Relaxed structures: amorphous Co57B31Fe12

A learned potential made each cell by melting and quenching, and DFT then relaxed it at 0 K.

A cell of the glass, with its volume free (31 B, 57 Co and 12 Fe atoms), relaxed in r2SCAN:
100
Lattice="9.7178 0 0 0 9.7178 0 0 0 9.7178" pbc="T T T"
B 6.312 4.44 0.11
Co 8.574 4.864 0.323
Co 2.775 5.981 0.39
Co 0.587 7.129 0.359
Co 4.799 7.801 0.406
B 0.697 9.193 0.443
Co 8.289 9.304 0.41
Co 0.557 3.118 0.542
Co 2.302 1.342 0.609
Co 5.276 2.755 0.622
Fe 7.874 2.089 0.686
B 2.811 7.926 0.859
B 3.719 9.525 0.887
Co 6.735 6.264 0.961
B 8.408 7.283 0.961
Co 5.842 0.397 1.113
Co 2.928 3.51 1.245
Co 4.783 5.164 1.39
Co 0.053 0.977 1.694
Co 0.952 5.017 1.894
B 9.035 3.635 2.015
Co 7.015 3.993 2.059
Co 2.016 9.337 2.06
Fe 6.903 8.268 2.201
B 3.016 5.23 2.286
Co 9.586 8.307 2.336
B 5.327 6.944 2.352
Fe 4 1.386 2.462
B 6.14 2.19 2.455
Co 8.638 6.012 2.518
Co 2.203 7.033 2.577
Co 4.296 8.631 2.654
B 8.219 0.093 2.783
Co 1.113 2.52 3.029
Fe 4.589 3.673 3.118
Co 8.262 2.082 3.201
Co 6.289 0.509 3.538
Fe 6.543 5.703 3.695
Co 4.154 6.124 3.741
B 1.385 8.517 3.799
B 2.955 2.643 3.875
Co 2.182 4.661 3.999
Fe 9.231 4.173 4.071
Co 0.012 0.293 4.175
Co 0.603 6.693 4.201
Fe 2.407 0.599 4.259
Co 8.149 8.164 4.321
Co 6.562 3.15 4.414
Co 5.705 7.946 4.494
B 4.408 9.557 4.484
B 8.47 6.089 4.606
B 9.651 2.159 4.773
Co 3.157 7.949 4.825
B 5.088 4.715 4.88
Co 4.562 1.782 4.963
B 3.688 3.614 5.174
Fe 7.768 1.069 5.405
B 5.861 0.068 5.491
Co 1.723 2.87 5.528
B 7.127 6.808 5.509
B 1.933 6.571 5.761
Co 7.523 4.83 5.935
Co 0.622 4.981 5.948
Co 1.092 8.47 5.856
B 8.95 9.155 6.054
Co 5.303 6.286 6.176
B 7.034 2.763 6.396
Co 3.057 5.043 6.445
Co 8.971 6.967 6.402
Co 3.032 0.313 6.524
Fe 0.688 1.013 6.61
Co 9.014 3.003 6.554
Co 5.344 3.796 6.563
Co 7.112 8.541 6.583
B 2.753 7.941 6.861
Co 4.745 8.614 6.891
Co 5.736 1.325 7.045
Co 3.507 2.518 7.149
Co 8.079 0.955 7.816
Fe 1.264 6.668 7.805
Co 9.133 5.036 7.891
Fe 1.38 3.314 7.997
Co 9.546 8.72 8.028
Co 6.633 5.462 8.074
Co 3.756 6.726 8.074
B 5.742 7.294 8.15
B 2.319 1.264 8.272
Co 7.06 3.138 8.368
B 2.442 5.076 8.364
B 9.034 2.872 8.624
Fe 4.296 4.313 8.682
Co 7.956 7.229 8.718
Co 6.368 9.098 8.746
Co 2.248 8.884 8.825
Co 4.291 0.72 8.896
Co 0.389 1.106 8.992
B 6.26 1.398 9.063
B 3.398 2.525 9.18
B 5.209 6.018 9.341
B 1.012 5.047 9.447

A cell of the glass, with its volume free (31 B, 57 Co and 12 Fe atoms), relaxed in r2SCAN:
100
Lattice="9.7215 0 0 0 9.7215 0 0 0 9.7215" pbc="T T T"
Co 2.768 9.543 0.038
B 4.025 5.245 0.102
Fe 1.603 7.464 0.16
Co 2.105 5.298 0.311
Co 9.156 5.988 0.394
Co 4.009 7.234 0.419
Co 6.228 3.446 0.522
Co 7 9.719 0.524
Co 9.52 1.237 0.724
Co 8.663 3.623 0.884
B 7.233 5.231 0.932
Co 6.498 7.227 0.902
Co 8.808 8.243 0.927
B 7.635 1.901 1.044
Co 3.701 3.504 1.133
Co 2.276 1.606 1.364
B 0.624 4.588 1.394
Co 5.263 5.357 1.72
Co 4.601 9.407 1.652
B 0.572 2.86 1.928
Co 1.107 9.177 1.938
B 2.978 8.099 2.104
Co 0.941 6.568 2.244
B 5.254 3.267 2.311
B 4.835 7.343 2.255
Co 6.263 1.512 2.36
Co 8.383 0.137 2.565
Co 8.03 6.448 2.588
Co 2.103 4.074 2.752
Co 6.49 8.615 2.758
B 2.972 0.037 2.876
Co 6.992 4.101 2.925
B 9.348 8.104 2.93
Co 3.915 1.912 2.984
Co 8.659 2.273 3.028
Co 3.297 6.242 3.054
Co 9.485 4.523 3.251
Fe 1.236 1.384 3.45
B 5.219 0.374 3.644
Fe 5.913 6.277 3.903
Co 4.507 4.151 3.966
B 1.413 5.724 3.972
Co 1.963 8.306 4.013
Co 4.369 8.269 3.971
B 7.09 0.501 4.136
Co 9.668 6.947 4.444
B 8.063 3.428 4.546
Co 9.462 9.495 4.51
Co 6.005 2.26 4.689
B 2.725 4.934 4.703
Fe 7.494 8.015 4.736
Co 2.347 2.898 4.792
B 6.395 4.307 4.948
Co 8.044 5.44 4.919
Co 3.654 0.737 4.969
Co 9.588 2.176 5.393
B 4.144 2.606 5.46
Fe 0.62 4.436 5.617
Co 4.172 6.134 5.582
Co 5.634 9.538 5.631
B 5.505 7.593 5.663
B 0.941 8.393 5.745
Co 1.696 0.632 5.912
Co 1.779 6.498 5.938
Co 7.707 0.593 6.148
Co 3.296 8.319 6.168
Co 5.033 4.118 6.436
Co 7.565 3.383 6.484
B 2.894 4.673 6.484
B 9.642 0.041 6.567
Fe 6.645 5.988 6.645
Fe 8.934 7.421 6.672
B 8.718 5.152 6.838
B 6.867 8.262 6.771
Fe 5.477 1.876 7.076
Co 2.609 2.695 7.112
B 8.948 1.644 7.268
Co 3.698 0.432 7.602
Co 0.019 3.424 7.708
Co 5.127 7.617 7.709
Fe 1.377 8.448 7.724
B 1.977 4.386 7.999
Fe 0.552 5.889 8.018
Co 3.163 6.145 7.999
B 6.158 3.617 8.148
Co 6.263 9.692 8.1
Fe 1.115 1.18 8.263
B 3.32 8.179 8.38
Co 8.744 9.564 8.366
Co 4.157 3.625 8.625
Co 7.851 4.715 8.587
Co 7.478 7.444 8.603
Co 7.618 2.114 8.698
B 9.498 7.689 8.826
Co 5.686 5.595 8.879
B 2.994 1.885 9.083
B 4.76 8.991 9.271
Co 1.356 3.158 9.634
B 0.633 9.287 9.62
Fe 4.989 1.419 9.715

A cell of the glass, with its volume free (31 B, 57 Co and 12 Fe atoms), relaxed in r2SCAN:
100
Lattice="9.7284 0 0 0 9.7284 0 0 0 9.7284" pbc="T T T"
Co 1.376 6.962 0.024
Fe 3.521 0.134 0.05
Co 7.463 1.301 0.065
B 1.533 0.906 0.212
Co 8.438 3.732 0.201
B 3.342 6.083 0.27
Co 5.763 9.117 0.323
B 4.122 2.142 0.364
Co 9.531 0.128 0.498
B 6.357 5.163 0.547
Co 5.79 3.19 0.561
B 7.936 5.801 0.574
Co 3.102 3.962 0.749
Co 8.711 7.561 0.898
Co 0.559 2.668 1.298
Co 3.93 7.729 1.37
Co 0.01 5.46 1.483
Fe 6.312 7.163 1.455
Co 1.887 8.941 1.573
Co 2.683 1.658 1.783
Co 4.778 5.315 1.796
Fe 5.479 1.221 1.939
Co 7.535 9.485 1.9
B 0.6 7.4 1.978
B 9.035 1.115 2.1
Fe 2.304 6.087 2.129
Co 7.737 2.559 2.199
B 3.692 9.618 2.293
B 6.056 3.655 2.496
Co 7.372 5.15 2.464
B 2.148 3.63 2.556
B 9.048 3.968 2.617
Co 4.158 3.174 2.809
B 4.327 6.765 3.089
Fe 0.17 9.263 3.096
B 2.183 0.4 3.245
Fe 5.49 8.758 3.214
Co 7.919 7.546 3.26
B 6.109 6.601 3.483
Fe 0.406 2.057 3.636
Co 0.846 4.601 3.702
B 8.842 5.687 3.842
Co 0.662 7.05 3.93
Co 3.01 8.262 3.875
Fe 7.839 0.739 4.019
Co 6.174 2.403 4.048
Co 3.276 5.121 3.966
Co 4.026 0.973 4.08
Co 5.505 4.702 4.17
Co 2.394 2.888 4.545
Co 8.356 3.689 4.545
B 4.498 2.949 5.004
Co 4.812 6.987 5.017
B 8.71 7.279 5.005
Co 7.194 6.022 5.116
Co 1.875 0.44 5.184
B 0.477 3.567 5.341
Co 6.776 8.586 5.307
B 4.638 9.109 5.277
B 1.515 8.158 5.379
Co 9.42 9.038 5.473
B 7.53 2.171 5.632
Co 2.153 6.125 5.642
Co 9.559 5.643 5.928
Co 5.729 1.135 5.952
Co 9.562 1.766 6.046
Co 6.39 3.791 6.174
B 7.762 0.461 6.253
Co 3.999 4.524 6.284
Co 3.212 8.148 6.439
Co 3.31 2.025 6.459
B 5.32 8.135 6.717
Co 1.662 3.834 6.893
B 7.646 5.522 7.008
Co 5.627 6.079 7.013
Fe 8.112 7.626 7.023
Co 8.897 3.818 7.219
Co 0.934 7.67 7.365
Fe 1.709 0.416 7.515
Fe 4.252 0.216 7.603
B 0.996 5.637 7.574
Co 7.354 2.089 7.689
Co 8.996 0.035 7.82
Co 6.563 9.374 7.814
Co 2.868 6.076 7.94
Co 4.975 2.806 7.981
B 3.254 4.02 8.187
Co 6.898 4.419 8.434
B 2.663 8.281 8.393
Fe 0.097 2.169 8.639
Co 9.042 5.978 8.563
Co 4.56 7.661 8.627
Co 2.531 2.27 8.85
Co 6.832 6.975 8.931
B 9.327 8.071 8.858
Co 4.748 5.117 9.017
Co 1.115 4.389 9.224
B 1.303 8.941 9.239
B 5.457 1.26 9.252
B 7.804 8.946 9.419

A cell of the glass, with its volume free (31 B, 57 Co and 12 Fe atoms), relaxed in r2SCAN:
100
Lattice="9.7252 0 0 0 9.7252 0 0 0 9.7252" pbc="T T T"
B 7.996 1.121 0.003
Co 5.722 7.153 0.049
Co 2.984 3.546 0.128
Co 5.811 1.188 0.217
Co 5.498 3.652 0.191
Co 3.999 5.634 0.241
Co 7.432 5.333 0.42
Co 3.339 7.999 0.49
Co 9.468 9.55 0.56
B 1.766 9.329 0.728
Co 7.54 2.91 0.829
Co 0.004 3.923 0.946
Co 1.669 5.875 0.911
Co 1.636 1.67 0.951
Fe 7.982 7.583 1.032
B 9.253 1.863 1.303
B 9.269 5.933 1.369
Co 4.046 1.998 1.593
B 4.26 4.052 1.742
B 4.513 7.036 1.728
Fe 5.452 9.02 1.675
Co 7.558 0.693 1.942
B 8.06 4.788 2.23
Co 0.803 7.804 2.228
Co 2.295 3.907 2.305
Co 6.236 6.256 2.396
B 2.874 7.319 2.429
Co 2.761 9.399 2.482
B 0.774 2.682 2.565
B 8.714 8.889 2.647
Fe 6.166 3.841 2.667
Co 0.372 0.651 2.804
Co 3.874 5.588 2.888
Co 0.195 4.995 3.073
Co 8.639 2.876 3.165
B 1.941 5.977 3.248
Co 8.453 6.938 3.206
Co 4.761 0.773 3.402
Co 2.439 1.767 3.466
Co 4.592 7.848 3.696
Co 6.903 8.912 3.786
B 8.356 0.662 3.874
Co 4.147 3.366 3.938
Co 6.656 1.789 4.026
B 6.508 6.999 4.168
B 1.74 0.082 4.359
Fe 7.557 5.005 4.361
Co 2.192 7.837 4.381
Co 1.652 3.818 4.584
Co 9.583 8.755 4.625
B 6.005 3.576 4.934
B 9.401 4.041 4.954
Fe 5.234 5.566 5.002
Co 0.442 6.285 4.951
Fe 0.157 1.532 5.084
Co 2.911 5.611 5.125
B 5.728 0.224 5.175
Co 3.691 9.543 5.377
Co 7.897 7.33 5.516
Co 7.877 3 5.721
B 3.75 7.474 5.711
Fe 2.504 1.956 5.779
Co 5.026 2.009 5.816
Co 7.644 0.377 5.864
Co 5.694 8.026 5.912
Co 3.685 3.909 6.42
Co 8.557 5.278 6.5
Fe 1.55 9.301 6.519
Co 0.493 3.45 6.819
Co 2.099 7.004 6.795
B 0.741 5.559 6.911
B 8.833 1.863 6.98
Co 6.093 4.153 7.021
Co 9.537 7.506 7.02
B 3.566 0.769 7.196
B 0.768 1.419 7.164
B 7.457 8.563 7.197
Co 5.537 0.26 7.392
Co 4.531 6.239 7.408
Co 3.718 8.483 7.72
Co 9.155 0.012 7.814
B 5.793 8.035 7.926
Co 7.159 1.863 8.027
Fe 7.322 6.582 8.006
Co 2.267 2.252 8.123
Fe 4.663 2.378 8.126
Co 2.273 4.968 8.052
B 4.326 4.418 8.322
Fe 8.156 3.99 8.378
B 2.778 6.815 8.727
B 5.828 5.304 8.813
Co 1.294 8.234 8.839
B 1.235 0.546 8.869
B 0.911 3.884 8.905
B 8.972 7.976 8.916
Co 9.6 2.132 8.958
Co 9.638 5.974 8.997
Co 7.187 9.102 9.134
B 5.075 9.003 9.264
Fe 3.458 0.568 9.407
